Relaxed structures: Cmcm YSi(010) on P63/mcm Hf5Si3(10-11)

4 cells of YSi(010) on 1 of Hf5Si3(10-11), with [001] along [1-210]; the film is strained by +2.2% and +1.9% in the plane and −0.5% along its normal. The learned potential PET-MAD placed the film on the substrate, for up to three pairs of terminations. DFT then relaxed up to 6 Å on each side of the interface, with the rest of the substrate held and the rest of the film rigid, and the same atoms of each slab alone.

The interface (30 Hf, 42 Si and 24 Y atoms), relaxed in r2SCAN+rVV10:
96
Lattice="7.8458 0 0 3.9229 8.7142 0 0 0 40.96" pbc="T T F"
Hf 2.992 3.621 6.808
Si 5.459 4.537 7.224
Hf 3.986 6.858 7.206
Hf 1.989 0.719 7.748
Si 7.102 0.679 7.685
Hf 7.868 3.343 7.773
Si 9.421 5.577 8.054
Hf 4.906 2.002 8.687
Hf 6.858 6.407 8.716
Si 2.373 2.799 9.322
Hf 3.924 5.123 9.417
Si 4.753 7.724 9.719
Hf 9.8 7.699 9.697
Hf 7.856 1.657 10.109
Si 6.316 3.942 10.133
Hf 2.929 0.316 10.805
Hf 8.822 4.673 10.798
Si 5.46 1.048 11.398
Hf 3.934 3.37 11.524
Si 3.068 5.991 11.871
Hf 5.873 5.981 11.858
Hf 3.923 8.598 12.221
Si 1.532 2.201 12.332
Hf 6.855 2.932 12.919
Hf 8.836 7.316 12.941
Si 6.314 8.047 13.528
Hf 3.921 1.659 13.657
Hf 1.982 4.274 14.008
Si 4.806 4.266 13.973
Hf 3.905 6.877 14.332
Si 6.306 0.501 14.45
Hf 0.984 1.239 15.03
Hf 6.882 5.57 15.089
Si 9.386 6.29 15.79
Hf 7.862 8.582 15.786
Si 3.07 2.527 16.161
Hf 5.883 2.52 16.213
Hf 3.963 5.095 16.418
Si 5.48 7.48 16.502
Hf 10.768 8.267 17.121
Hf 8.825 3.88 17.161
Si 6.265 4.666 17.872
Hf 1.762 0.909 18.029
Si 4.604 0.78 18.254
Hf 7.83 6.895 18.317
Si 10.27 5.768 18.445
Hf 3.98 3.317 18.752
Hf 4.823 6.716 19.047
Y 6.504 0.308 20.594
Y 6.525 4.656 20.834
Y 2.624 0.347 20.909
Y 2.437 4.733 21.053
Si 4.497 2.571 21.497
Si 8.37 6.897 21.534
Si 8.408 2.463 21.615
Si 4.505 6.88 21.698
Si 6.449 2.54 23.122
Si 2.533 2.532 23.194
Si 6.473 6.904 23.195
Si 10.371 6.901 23.169
Y 0.551 0.363 23.826
Y 4.512 0.37 23.791
Y 8.388 4.705 23.847
Y 4.52 4.702 23.855
Y 2.529 2.532 26.139
Y 6.452 2.532 26.139
Y 6.452 6.889 26.139
Y 10.375 6.889 26.139
Si 0.568 0.354 26.797
Si 4.49 0.354 26.797
Si 4.49 4.711 26.797
Si 8.413 4.711 26.797
Si 2.529 0.354 28.398
Si 6.452 0.354 28.398
Si 2.529 4.711 28.398
Si 6.452 4.711 28.398
Y 4.49 2.532 29.057
Y 8.413 2.532 29.057
Y 4.49 6.889 29.057
Y 8.413 6.889 29.057
Y 2.526 0.353 31.362
Y 6.448 0.353 31.362
Y 2.526 4.71 31.362
Y 6.449 4.71 31.362
Si 4.485 2.535 32.053
Si 8.408 2.535 32.053
Si 4.485 6.892 32.053
Si 8.408 6.892 32.053
Si 2.522 2.537 33.627
Si 6.445 2.537 33.627
Si 6.445 6.894 33.627
Si 10.368 6.894 33.627
Y 0.56 0.36 34.188
Y 4.482 0.36 34.188
Y 4.482 4.717 34.188
Y 8.405 4.717 34.188

The slab of P63/mcm Hf5Si3(10-11) alone (30 Hf and 18 Si atoms), relaxed in r2SCAN+rVV10:
48
Lattice="7.8458 0 0 3.9229 8.7142 0 0 0 25.6" pbc="T T F"
Hf 2.992 3.621 6.68
Si 5.459 4.537 7.096
Hf 3.986 6.858 7.077
Hf 1.989 0.719 7.619
Si 7.102 0.679 7.557
Hf 7.868 3.343 7.645
Si 9.421 5.577 7.926
Hf 4.906 2.002 8.559
Hf 6.858 6.407 8.588
Si 2.373 2.799 9.194
Hf 3.924 5.123 9.289
Si 4.753 7.724 9.591
Hf 9.8 7.699 9.568
Hf 7.856 1.657 9.981
Si 6.316 3.942 10.005
Hf 2.929 0.316 10.677
Hf 8.822 4.673 10.67
Si 5.46 1.048 11.27
Hf 3.934 3.37 11.396
Si 3.068 5.991 11.743
Hf 5.873 5.981 11.73
Hf 3.923 8.598 12.093
Si 1.532 2.201 12.204
Hf 6.855 2.932 12.791
Hf 8.836 7.316 12.812
Si 6.314 8.047 13.4
Hf 3.928 1.658 13.529
Hf 1.985 4.272 13.877
Si 4.793 4.27 13.861
Hf 3.913 6.885 14.217
Si 6.319 0.496 14.34
Hf 0.999 1.224 14.925
Hf 6.874 5.581 14.922
Si 9.379 6.316 15.602
Hf 7.839 8.602 15.632
Si 3.088 2.521 16.037
Hf 5.89 2.555 16.056
Hf 3.909 5.139 16.335
Si 5.474 7.445 16.418
Hf 8.828 3.865 17.016
Hf 10.77 8.237 17.068
Si 6.275 4.682 17.688
Hf 1.93 0.843 17.969
Hf 7.857 6.883 17.951
Si 4.657 0.846 18.118
Hf 3.889 3.374 18.528
Si 10.238 5.693 18.57
Hf 4.852 6.647 18.921

The strained slab of Cmcm YSi(010) alone (24 Si and 24 Y atoms), relaxed in r2SCAN+rVV10:
48
Lattice="7.8458 0 0 3.9229 8.7142 0 0 0 26.88" pbc="T T F"
Y 2.533 0.32 6.833
Y 6.455 0.32 6.833
Y 2.533 4.677 6.833
Y 6.455 4.677 6.833
Si 4.495 2.499 7.376
Si 8.417 2.499 7.376
Si 4.495 6.856 7.376
Si 8.417 6.856 7.376
Si 2.532 2.498 9.004
Si 6.455 2.498 9.004
Si 6.455 6.855 9.004
Si 10.378 6.855 9.004
Y 0.572 0.32 9.665
Y 4.495 0.32 9.665
Y 4.495 4.676 9.665
Y 8.417 4.676 9.665
Y 2.534 2.497 11.982
Y 6.457 2.497 11.982
Y 6.457 6.854 11.982
Y 10.38 6.854 11.982
Si 0.573 0.319 12.64
Si 4.495 0.319 12.64
Si 4.495 4.676 12.64
Si 8.418 4.676 12.64
Si 2.534 0.319 14.241
Si 6.457 0.319 14.241
Si 2.534 4.676 14.241
Si 6.457 4.676 14.241
Y 4.495 2.497 14.9
Y 8.418 2.497 14.9
Y 4.495 6.854 14.9
Y 8.418 6.854 14.9
Y 2.531 0.318 17.205
Y 6.454 0.318 17.205
Y 2.531 4.675 17.205
Y 6.454 4.675 17.205
Si 4.49 2.5 17.896
Si 8.413 2.5 17.896
Si 4.49 6.857 17.896
Si 8.413 6.857 17.896
Si 2.527 2.501 19.47
Si 6.45 2.501 19.47
Si 6.45 6.859 19.47
Si 10.373 6.859 19.47
Y 0.565 0.325 20.032
Y 4.487 0.325 20.032
Y 4.487 4.682 20.032
Y 8.41 4.682 20.032

The interface (30 Hf, 42 Si and 24 Y atoms), relaxed in r2SCAN+rVV10:
96
Lattice="7.8458 0 0 3.9229 8.7142 0 0 0 40.96" pbc="T T F"
Hf 8.03 5.395 6.816
Si 6.276 7.331 7.093
Hf 2.909 3.691 7.724
Hf 8.661 8.136 7.877
Si 5.504 4.614 8.023
Hf 3.805 6.84 7.98
Si 7.007 0.642 8.659
Hf 1.93 0.699 8.652
Hf 7.842 3.335 8.809
Si 9.386 5.665 9.061
Hf 4.897 2.039 9.671
Hf 6.872 6.366 9.733
Si 2.373 2.779 10.268
Hf 3.935 5.095 10.303
Si 4.729 7.722 10.637
Hf 9.818 7.672 10.769
Hf 7.847 1.648 11.075
Si 6.313 3.927 11.153
Hf 2.922 0.321 11.748
Hf 8.83 4.651 11.77
Si 5.455 1.041 12.364
Hf 3.923 3.358 12.475
Si 3.064 5.978 12.829
Hf 5.865 5.978 12.829
Hf 3.923 8.598 13.184
Si 1.532 2.201 13.295
Hf 6.87 2.939 13.947
Hf 8.841 7.315 13.89
Si 6.327 8.042 14.484
Hf 3.929 1.614 14.609
Hf 1.999 4.277 14.875
Si 4.745 4.216 15.062
Si 6.286 0.472 15.422
Hf 3.979 6.845 15.369
Hf 0.991 1.23 15.935
Hf 6.893 5.608 15.906
Si 9.419 6.328 16.513
Hf 7.769 8.574 16.856
Si 3.062 2.589 17.039
Hf 5.769 2.517 17.197
Hf 8.618 3.742 17.659
Hf 3.67 5.17 17.837
Si 5.506 7.269 17.766
Hf 10.789 8.323 17.954
Si 6.302 4.849 18.471
Hf 1.587 1.037 18.873
Hf 8.555 6.328 18.977
Si 4.726 0.617 19.351
Y 6.768 3.087 20.681
Y 2.817 3.285 20.718
Y 6.588 7.524 20.919
Y 10.721 7.57 21.003
Si 0.929 1.067 21.541
Si 4.743 5.341 21.646
Si 8.661 5.388 21.578
Si 4.749 1.048 21.73
Si 2.78 1.038 23.218
Si 6.769 1.021 23.163
Si 2.801 5.361 23.164
Si 6.731 5.373 23.178
Y 4.779 3.209 23.813
Y 8.687 3.221 23.801
Y 4.777 7.548 23.852
Y 8.672 7.552 23.852
Y 2.809 1.021 26.136
Y 6.732 1.021 26.136
Y 2.809 5.378 26.136
Y 6.732 5.378 26.136
Si 4.771 3.2 26.794
Si 8.694 3.2 26.794
Si 4.771 7.557 26.794
Si 8.694 7.557 26.794
Si 2.809 3.2 28.395
Si 6.732 3.2 28.395
Si 6.732 7.557 28.395
Si 10.655 7.557 28.395
Y 0.848 1.021 29.054
Y 4.771 1.021 29.054
Y 4.771 5.378 29.054
Y 8.694 5.378 29.054
Y 2.806 3.199 31.359
Y 6.729 3.199 31.359
Y 6.729 7.556 31.359
Y 10.652 7.556 31.359
Si 0.843 1.024 32.05
Si 4.766 1.024 32.05
Si 4.766 5.381 32.05
Si 8.688 5.381 32.05
Si 2.803 1.026 33.624
Si 6.726 1.026 33.624
Si 2.803 5.383 33.624
Si 6.726 5.383 33.624
Y 4.763 3.206 34.185
Y 8.686 3.206 34.185
Y 4.763 7.563 34.185
Y 8.686 7.563 34.185

The slab of P63/mcm Hf5Si3(10-11) alone (30 Hf and 18 Si atoms), relaxed in r2SCAN+rVV10:
48
Lattice="7.8458 0 0 3.9229 8.7142 0 0 0 25.6" pbc="T T F"
Hf 8.03 5.395 6.616
Si 6.276 7.331 6.893
Hf 2.909 3.691 7.524
Hf 8.661 8.136 7.677
Si 5.504 4.614 7.823
Hf 3.805 6.84 7.78
Si 7.007 0.642 8.459
Hf 1.93 0.699 8.452
Hf 7.842 3.335 8.61
Si 9.386 5.665 8.861
Hf 4.897 2.039 9.471
Hf 6.872 6.366 9.533
Si 2.373 2.779 10.068
Hf 3.935 5.095 10.103
Si 4.729 7.722 10.437
Hf 9.818 7.672 10.569
Hf 7.847 1.648 10.875
Si 6.313 3.927 10.953
Hf 2.922 0.321 11.548
Hf 8.83 4.651 11.57
Si 5.455 1.041 12.164
Hf 3.923 3.358 12.275
Si 3.064 5.978 12.63
Hf 5.865 5.978 12.63
Hf 3.923 8.598 12.984
Si 1.532 2.201 13.095
Hf 6.867 2.949 13.737
Hf 8.831 7.302 13.705
Si 6.297 8.029 14.285
Hf 3.926 1.602 14.352
Hf 1.962 4.282 14.715
Si 4.729 4.193 14.893
Si 6.308 0.497 15.225
Hf 3.917 6.843 15.162
Hf 0.994 1.202 15.796
Hf 6.853 5.594 15.799
Si 9.373 6.276 16.48
Hf 7.817 8.596 16.501
Si 3.059 2.61 16.732
Hf 5.745 2.442 17.059
Si 5.465 7.428 17.435
Hf 3.863 5.097 17.48
Hf 8.695 3.821 17.619
Hf 10.768 8.276 17.768
Si 6.345 4.612 18.448
Hf 2.224 1.004 18.699
Hf 7.864 6.776 18.695
Si 4.799 0.611 19.053

The interface (30 Hf, 42 Si and 24 Y atoms), relaxed in r2SCAN+rVV10:
96
Lattice="7.8458 0 0 3.9229 8.7142 0 0 0 40.32" pbc="T T F"
Si 6.973 0.913 6.672
Hf 1.746 0.545 6.963
Hf 7.725 3.494 6.963
Si 9.38 5.567 7.257
Hf 4.889 1.964 7.883
Hf 7.046 6.453 8.083
Si 2.353 2.86 8.197
Hf 4.045 5.163 8.159
Hf 9.903 7.758 8.678
Si 4.783 7.648 8.924
Hf 7.86 1.678 9.166
Si 6.295 3.981 9.184
Hf 2.921 0.349 9.868
Hf 8.817 4.658 9.91
Si 5.458 1.035 10.455
Hf 3.917 3.398 10.489
Si 3.105 6.023 10.813
Hf 5.877 5.96 10.948
Hf 3.911 8.633 11.303
Si 1.542 2.224 11.383
Hf 6.855 2.932 11.954
Hf 8.836 7.316 11.975
Si 6.314 8.047 12.562
Hf 3.923 1.65 12.673
Hf 1.981 4.27 13.028
Si 4.782 4.27 13.028
Hf 3.923 6.89 13.382
Si 6.311 0.479 13.514
Hf 0.984 1.249 14.094
Hf 6.866 5.581 14.088
Si 9.373 6.346 14.698
Hf 7.842 8.625 14.802
Hf 5.864 2.572 15.136
Si 3.104 2.582 15.156
Hf 3.912 5.168 15.592
Si 5.453 7.458 15.591
Hf 8.832 3.918 16.136
Hf 10.782 8.199 16.222
Si 6.299 4.632 16.812
Hf 7.795 7 17.034
Hf 1.996 0.868 17.072
Si 4.783 0.866 17.302
Si 10.216 5.725 17.796
Hf 7.072 2.139 17.98
Hf 4.121 3.358 18.035
Hf 4.896 6.607 18.278
Si 1.621 2.882 18.673
Hf 7.791 5.019 19.004
Y 5.93 0.104 20.13
Y 2.129 0.36 20.28
Y 2.416 4.772 20.639
Si 7.849 2.574 20.699
Y 5.741 4.636 20.771
Si 4.08 2.411 21.094
Si 7.932 6.822 21.124
Si 4.141 7.012 21.118
Si 2.095 2.467 22.625
Si 6.006 2.436 22.675
Si 9.926 6.886 22.692
Si 6.008 6.878 22.758
Y 4.046 0.304 23.3
Y 7.973 0.365 23.301
Y 7.995 4.637 23.301
Y 4.021 4.649 23.438
Y 2.083 2.493 25.642
Y 6.006 2.493 25.642
Y 6.006 6.85 25.642
Y 9.928 6.85 25.642
Si 4.044 0.314 26.301
Si 7.967 0.314 26.301
Si 4.044 4.671 26.301
Si 7.967 4.671 26.301
Si 2.083 0.314 27.901
Si 6.005 0.314 27.901
Si 6.005 4.671 27.901
Si 9.928 4.671 27.901
Y 4.044 2.493 28.56
Y 7.967 2.493 28.56
Y 4.044 6.85 28.56
Y 7.967 6.85 28.56
Y 2.079 0.314 30.865
Y 6.002 0.314 30.865
Y 6.002 4.671 30.865
Y 9.925 4.671 30.865
Si 4.039 2.495 31.557
Si 7.962 2.495 31.557
Si 4.039 6.852 31.557
Si 7.962 6.852 31.557
Si 2.076 2.497 33.13
Si 5.999 2.497 33.13
Si 5.999 6.854 33.13
Si 9.922 6.854 33.13
Y 4.036 0.32 33.692
Y 7.959 0.32 33.692
Y 4.036 4.677 33.692
Y 7.959 4.677 33.692

The slab of P63/mcm Hf5Si3(10-11) alone (30 Hf and 18 Si atoms), relaxed in r2SCAN+rVV10:
48
Lattice="7.8458 0 0 3.9229 8.7142 0 0 0 25.6" pbc="T T F"
Si 6.973 0.913 6.616
Hf 1.746 0.545 6.907
Hf 7.725 3.494 6.908
Si 9.38 5.567 7.201
Hf 4.889 1.964 7.827
Hf 7.046 6.453 8.028
Si 2.353 2.86 8.141
Hf 4.045 5.163 8.103
Hf 9.903 7.758 8.622
Si 4.783 7.648 8.869
Hf 7.86 1.678 9.11
Si 6.295 3.981 9.128
Hf 2.921 0.349 9.812
Hf 8.817 4.658 9.854
Si 5.458 1.035 10.399
Hf 3.917 3.398 10.433
Si 3.105 6.023 10.757
Hf 5.877 5.96 10.892
Hf 3.911 8.633 11.247
Si 1.542 2.224 11.327
Hf 6.855 2.932 11.898
Hf 8.836 7.316 11.919
Si 6.314 8.047 12.506
Hf 3.923 1.65 12.617
Hf 1.981 4.27 12.972
Si 4.782 4.27 12.972
Hf 3.923 6.89 13.326
Si 6.309 0.475 13.465
Hf 0.992 1.242 14.045
Hf 6.866 5.584 14.028
Si 9.372 6.331 14.657
Hf 7.839 8.619 14.752
Hf 5.859 2.581 15.049
Si 3.103 2.543 15.151
Hf 3.917 5.178 15.502
Si 5.469 7.478 15.522
Hf 8.836 3.888 16.12
Hf 10.798 8.209 16.16
Si 6.315 4.576 16.785
Hf 7.832 6.92 16.97
Hf 2.002 0.831 17.14
Si 4.77 0.864 17.21
Hf 3.954 3.401 17.777
Si 10.23 5.735 17.785
Hf 6.994 2.143 17.932
Hf 4.969 6.589 18.067
Si 1.527 2.808 18.778
Hf 7.817 4.886 18.986
